Relaxed structures from a DFT study of F on O's site next to a vacancy of Zr in ZrO2 (P21/c)

They can include metastable forms and reference structures, such as a clean host or a free molecule. Learned potentials proposed many of the starting structures, and made any amorphous part.

A periodic cell (FO95Zr47, charge -3), relaxed in HSE06:
143
Lattice="-4.2653 -10.3944 -5.2491 4.2653 -10.3944 5.2491 -11.1837 5.1972 5.2491" pbc="T T T"
Zr -3.393 -10.184 -3.759
O -4.966 -9.088 -2.692
O -4.504 -11.727 -2.456
O -4.477 -6.561 -2.515
O -2.614 -14.679 -1.835
O -7.781 -9.528 -1.816
O -2.602 -9.487 -1.849
O -2.621 -4.302 -1.833
Zr -6.058 -5.446 -1.551
Zr -6.057 -10.614 -1.512
Zr -3.811 -13.21 -1.088
Zr -8.97 -8.025 -1.093
Zr -3.808 -8.032 -1.099
O -2.096 -17.28 -0.776
O -7.256 -12.11 -0.799
O -2.129 -12.067 -0.773
O -12.387 -6.901 -0.792
O -7.242 -6.933 -0.808
O -2.111 -6.906 -0.787
O -5.379 -14.32 -0.133
O -0.253 -14.308 -0.117
O -10.528 -9.14 -0.116
O -5.394 -9.137 -0.102
O -0.224 -9.112 -0.127
O -10.493 -3.943 -0.125
O -5.387 -3.94 -0.138
O -0.259 -3.941 -0.121
O -0.14 -19.405 0.039
O -4.941 -11.659 0.143
O -10.062 -6.472 0.127
O -4.921 -6.461 0.105
O -3.052 -13.881 0.796
O -8.204 -8.683 0.803
O -3.07 -8.698 0.794
O -13.242 -3.589 0.76
O -8.195 -3.474 0.809
O -3.05 -3.492 0.768
Zr -1.305 -18.02 1.075
Zr -6.518 -12.794 1.097
Zr -1.329 -12.752 1.088
Zr -11.663 -7.572 1.099
Zr -6.487 -7.581 1.095
Zr -1.327 -7.606 1.101
Zr -11.65 -2.392 1.09
Zr -6.493 -2.362 1.105
Zr -1.288 -2.365 1.114
Zr -4.241 -15.376 1.526
Zr 0.905 -15.371 1.508
Zr -9.414 -10.177 1.542
Zr -4.264 -10.183 1.542
Zr -9.4 -4.981 1.525
Zr -4.23 -4.977 1.512
Zr 0.915 -4.971 1.512
Zr -4.243 0.224 1.523
Zr 1.049 -10.19 1.636
O -2.535 -16.463 1.831
O -7.695 -11.291 1.829
O -2.562 -11.3 1.844
O -7.671 -6.067 1.791
O -2.536 -6.096 1.826
O -7.695 -0.875 1.821
O -2.539 -0.897 1.813
O -12.832 -6.109 1.859
O -5.801 -14.251 2.501
O -0.679 -14.27 2.502
O -5.833 -9.058 2.508
O -0.8 -9.058 2.503
O -10.969 -9.03 2.514
O -10.955 -3.864 2.505
O -5.806 -3.863 2.483
O -0.669 -3.849 2.496
O -5.827 1.342 2.51
O -10.493 -6.512 2.748
O -5.349 -6.54 2.712
O -0.21 -6.528 2.74
O -5.379 -1.333 2.746
O -5.336 -16.932 2.759
O -0.222 -11.759 2.753
O -10.513 -11.663 2.768
O -5.376 -11.73 2.762
O -10.513 -1.34 2.753
O -8.6 -14.704 3.414
O -3.491 -14.706 3.436
O -8.646 -9.511 3.412
O -3.52 -9.526 3.433
O 1.519 -9.467 3.415
O -8.637 -4.315 3.417
O -3.484 -4.307 3.399
O -8.662 0.915 3.409
Zr -6.93 -15.815 3.717
Zr -12.082 -10.611 3.739
Zr -6.954 -10.63 3.739
Zr -1.77 -10.59 3.711
Zr -12.071 -5.407 3.733
Zr -6.923 -5.428 3.708
Zr -1.78 -5.43 3.721
Zr -12.08 -0.227 3.728
Zr -6.964 -0.203 3.722
Zr 0.401 -13.256 4.14
Zr 0.47 -8.044 4.14
Zr -9.913 2.471 4.129
Zr -9.888 -13.277 4.151
Zr -4.684 -13.205 4.156
Zr -9.835 -8.001 4.16
Zr -4.708 -8.016 4.151
Zr -9.837 -2.827 4.16
Zr -4.7 -2.834 4.156
F 2.144 -12.177 4.446
O -8.09 -6.957 4.374
O -2.98 -6.919 4.435
O -8.131 -1.695 4.439
O -8.144 -12.104 4.464
O -2.971 -12.103 4.46
O -6.25 -9.153 5.129
O -1.125 -9.142 5.148
O -6.272 -3.937 5.094
O -5.795 -6.448 5.296
O -5.802 -11.668 5.38
O -0.639 -11.668 5.367
O -10.943 -11.614 5.362
O -10.976 -6.471 5.354
O -0.687 -6.432 5.384
O -10.95 -1.262 5.368
O -5.796 -1.266 5.375
O -10.87 3.802 5.515
O -9.074 -8.739 6.012
O -3.941 -8.676 6.041
O -9.06 -3.467 6.033
O -3.924 -3.512 6.013
O -9.056 1.666 6.029
O 1.186 -8.654 6.089
Zr -2.23 -7.564 6.351
Zr -7.352 -7.545 6.37
Zr -7.349 -2.377 6.367
Zr -5.153 -10.154 6.792
Zr -5.193 -5.005 6.821
O -8.6 -6.178 6.91
O -8.595 -11.324 7.097
O -3.367 -6.056 7.061
O -8.577 -0.893 7.094
O -6.556 -3.728 7.682
O -6.763 -9.101 7.765
O -6.032 -6.656 7.835

A periodic cell (FO95Zr47, charge -3), relaxed in DD-r2SCAN (20.6% exact exchange):
143
Lattice="-4.2734 -10.3983 -5.2344 4.2734 -10.3983 5.2344 -11.1317 5.1992 5.2344" pbc="T T T"
Zr -3.4 -10.192 -3.751
O -4.969 -9.086 -2.68
O -4.493 -11.731 -2.457
O -4.464 -6.564 -2.514
O -2.63 -14.71 -1.807
O -7.782 -9.556 -1.79
O -2.618 -9.516 -1.822
O -2.636 -4.326 -1.808
Zr -6.044 -10.613 -1.507
Zr -6.043 -5.442 -1.546
Zr -3.805 -13.208 -1.085
Zr -8.947 -8.022 -1.091
Zr -3.802 -8.03 -1.097
O -2.073 -17.316 -0.8
O -7.219 -12.14 -0.817
O -2.105 -12.097 -0.793
O -7.204 -6.961 -0.828
O -12.336 -6.928 -0.809
O -2.089 -6.932 -0.808
O -5.369 -14.328 -0.127
O -0.255 -14.318 -0.11
O -10.503 -9.145 -0.109
O -5.385 -9.143 -0.096
O -0.229 -9.12 -0.121
O -10.47 -3.946 -0.12
O -5.377 -3.942 -0.13
O -0.263 -3.943 -0.115
O -0.147 -19.419 0.037
O -4.916 -11.661 0.136
O -10.022 -6.47 0.119
O -4.898 -6.46 0.098
O -3.056 -13.861 0.815
O -8.194 -8.658 0.824
O -3.075 -8.675 0.812
O -13.219 -3.562 0.782
O -3.052 -3.466 0.782
O -8.187 -3.448 0.83
Zr -1.298 -18.031 1.072
Zr -6.492 -12.804 1.094
Zr -1.317 -12.762 1.085
Zr -11.622 -7.579 1.096
Zr -6.462 -7.587 1.093
Zr -1.317 -7.611 1.097
Zr -11.607 -2.397 1.085
Zr -6.467 -2.368 1.101
Zr -1.279 -2.367 1.108
Zr -4.223 -15.388 1.519
Zr 0.908 -15.381 1.504
Zr -9.381 -10.186 1.538
Zr -4.245 -10.192 1.537
Zr -9.366 -4.987 1.519
Zr -4.212 -4.983 1.508
Zr 0.917 -4.978 1.509
Zr -4.226 0.22 1.517
Zr 1.054 -10.198 1.627
O -2.499 -16.443 1.803
O -7.646 -11.269 1.801
O -2.528 -11.28 1.817
O -12.772 -6.087 1.832
O -2.502 -6.072 1.799
O -7.62 -6.038 1.761
O -2.509 -0.875 1.788
O -7.644 -0.849 1.794
O -5.78 -14.255 2.5
O -0.674 -14.273 2.503
O -5.811 -9.059 2.507
O -0.793 -9.052 2.5
O -10.934 -9.031 2.514
O -10.919 -3.863 2.503
O -5.786 -3.863 2.484
O -0.663 -3.846 2.495
O -5.807 1.346 2.509
O -5.303 -16.94 2.743
O -0.199 -11.767 2.734
O -5.341 -11.738 2.746
O -10.444 -6.516 2.733
O -5.313 -6.543 2.698
O -0.188 -6.532 2.725
O -10.463 -1.342 2.738
O -5.342 -1.335 2.731
O -10.465 -11.67 2.753
O -8.579 -14.731 3.425
O -3.485 -14.738 3.449
O -3.51 -9.554 3.443
O -8.629 -9.545 3.427
O 1.495 -9.522 3.438
O -8.618 -4.346 3.435
O -3.475 -4.33 3.407
O -8.636 0.891 3.419
Zr -6.895 -15.815 3.704
Zr -12.03 -10.609 3.728
Zr -6.916 -10.629 3.728
Zr -1.745 -10.589 3.7
Zr -12.02 -5.403 3.722
Zr -6.888 -5.426 3.7
Zr -1.755 -5.427 3.709
Zr -12.028 -0.221 3.716
Zr -6.924 -0.198 3.712
Zr -9.848 -13.276 4.139
Zr 0.416 -13.254 4.128
Zr -4.654 -13.205 4.143
Zr -9.787 -7.997 4.146
Zr -4.676 -8.013 4.137
Zr 0.487 -8.048 4.127
Zr -9.793 -2.821 4.149
Zr -4.671 -2.83 4.145
Zr -9.865 2.473 4.118
O -8.019 -7 4.323
F 2.182 -12.211 4.402
O -8.083 -12.133 4.429
O -2.924 -12.133 4.424
O -2.935 -6.943 4.401
O -8.069 -1.723 4.401
O -6.217 -9.157 5.121
O -1.11 -9.147 5.139
O -6.243 -3.94 5.089
O -0.607 -11.669 5.344
O -10.882 -11.619 5.342
O -10.912 -6.471 5.335
O -5.747 -6.448 5.276
O -10.891 -1.258 5.344
O -5.753 -11.668 5.356
O -0.654 -6.433 5.361
O -5.75 -1.264 5.353
O -10.813 3.807 5.488
O -9.043 -8.704 6.023
O -3.92 -8.656 6.04
O -3.905 -3.491 6.017
O -9.042 -3.424 6.047
O -9.021 1.69 6.034
O 1.187 -8.63 6.095
Zr -7.298 -7.555 6.347
Zr -2.197 -7.57 6.332
Zr -7.302 -2.382 6.351
Zr -5.11 -10.164 6.771
O -8.496 -6.114 6.823
Zr -5.159 -5.011 6.806
O -3.318 -6.037 7.022
O -8.522 -11.3 7.054
O -8.504 -0.863 7.052
O -6.716 -9.101 7.747
O -6.519 -3.728 7.669
O -5.98 -6.665 7.811

A periodic cell (FO95Zr47, charge -3), relaxed in r2SCAN:
143
Lattice="-4.2817 -10.4501 -5.2588 4.2817 -10.4501 5.2588 -11.1779 5.2251 5.2588" pbc="T T T"
Zr -3.41 -10.24 -3.77
O -4.986 -9.132 -2.696
O -4.502 -11.79 -2.469
O -4.473 -6.598 -2.526
O -2.638 -14.788 -1.811
O -7.806 -9.605 -1.795
O -2.626 -9.567 -1.826
O -2.643 -4.351 -1.812
Zr -6.061 -5.474 -1.551
Zr -6.061 -10.671 -1.512
Zr -3.818 -13.279 -1.092
Zr -8.98 -8.066 -1.098
Zr -3.815 -8.074 -1.104
O -2.079 -17.406 -0.809
O -7.244 -12.202 -0.826
O -2.111 -12.161 -0.802
O -12.379 -6.966 -0.817
O -7.229 -6.998 -0.836
O -2.095 -6.97 -0.817
O -5.392 -14.4 -0.129
O -0.26 -14.391 -0.112
O -10.543 -9.191 -0.111
O -5.407 -9.188 -0.098
O -0.231 -9.168 -0.121
O -10.512 -3.966 -0.121
O -5.4 -3.963 -0.132
O -0.268 -3.963 -0.116
O -0.154 -19.518 0.032
O -4.93 -11.718 0.137
O -10.055 -6.501 0.121
O -4.912 -6.491 0.1
O -3.068 -13.927 0.823
O -8.224 -8.699 0.832
O -3.087 -8.714 0.821
O -13.27 -3.576 0.791
O -8.217 -3.463 0.838
O -3.063 -3.482 0.79
Zr -1.301 -18.118 1.079
Zr -6.514 -12.864 1.101
Zr -1.321 -12.822 1.092
Zr -11.662 -7.611 1.103
Zr -6.484 -7.62 1.1
Zr -1.32 -7.645 1.104
Zr -11.649 -2.404 1.093
Zr -6.49 -2.376 1.108
Zr -1.284 -2.375 1.114
Zr -4.241 -15.46 1.524
Zr 0.907 -15.452 1.509
Zr -9.418 -10.232 1.543
Zr -4.263 -10.238 1.542
Zr -9.404 -5.007 1.524
Zr -4.23 -5.003 1.513
Zr 0.916 -4.998 1.514
Zr -4.245 0.224 1.522
Zr 1.055 -10.244 1.631
O -2.511 -16.523 1.807
O -7.676 -11.322 1.806
O -2.538 -11.332 1.821
O -12.819 -6.113 1.834
O -7.65 -6.067 1.766
O -2.513 -6.1 1.803
O -7.674 -0.851 1.797
O -2.52 -0.877 1.792
O -5.808 -14.325 2.51
O -0.684 -14.344 2.513
O -10.979 -9.075 2.524
O -5.838 -9.103 2.517
O -0.801 -9.097 2.512
O -10.965 -3.881 2.515
O -5.814 -3.881 2.494
O -0.672 -3.864 2.505
O -5.833 1.353 2.519
O -0.199 -11.825 2.748
O -5.332 -6.576 2.712
O -0.188 -6.566 2.739
O -10.482 -6.55 2.747
O -5.361 -1.343 2.745
O -5.322 -17.026 2.757
O -5.36 -11.797 2.76
O -10.502 -11.731 2.766
O -10.5 -1.348 2.752
O -8.616 -14.808 3.445
O -8.663 -9.595 3.448
O -3.492 -4.355 3.427
O -8.672 0.893 3.44
O -3.502 -14.814 3.469
O -3.526 -9.604 3.464
O 1.503 -9.572 3.455
O -8.653 -4.37 3.455
Zr -6.923 -15.899 3.724
Zr -12.076 -10.667 3.747
Zr -6.944 -10.687 3.747
Zr -1.754 -10.646 3.719
Zr -6.915 -5.457 3.718
Zr -1.764 -5.458 3.728
Zr -12.065 -5.435 3.742
Zr -12.074 -0.226 3.736
Zr -6.952 -0.203 3.731
Zr 0.411 -13.324 4.146
Zr 0.482 -8.094 4.144
Zr -9.909 2.482 4.135
Zr -9.89 -13.346 4.157
Zr -4.678 -13.275 4.16
Zr -4.699 -8.058 4.154
Zr -9.83 -8.042 4.163
Zr -9.835 -2.839 4.165
Zr -4.694 -2.849 4.162
O -8.056 -7.035 4.342
F 2.183 -12.27 4.418
O -8.118 -12.196 4.446
O -2.941 -12.196 4.44
O -2.952 -6.98 4.418
O -8.103 -1.735 4.417
O -6.251 -9.203 5.144
O -6.274 -3.961 5.112
O -1.123 -9.193 5.162
O -5.771 -6.481 5.302
O -10.923 -11.677 5.368
O -5.777 -11.726 5.383
O -0.613 -11.727 5.37
O -10.954 -6.503 5.362
O -0.66 -6.465 5.387
O -10.932 -1.264 5.37
O -5.774 -1.269 5.379
O -10.857 3.829 5.51
O -3.927 -3.506 6.05
O -9.084 -8.743 6.056
O -3.942 -8.697 6.073
O 1.186 -8.674 6.125
O -9.08 -3.44 6.078
O -9.062 1.703 6.068
Zr -7.33 -7.588 6.378
Zr -2.211 -7.603 6.364
Zr -7.334 -2.388 6.381
Zr -5.138 -10.21 6.801
Zr -5.189 -5.031 6.834
O -8.534 -6.141 6.857
O -8.561 -11.352 7.082
O -3.341 -6.065 7.052
O -8.543 -0.865 7.08
O -6.561 -3.751 7.706
O -6.753 -9.144 7.783
O -6.01 -6.694 7.851
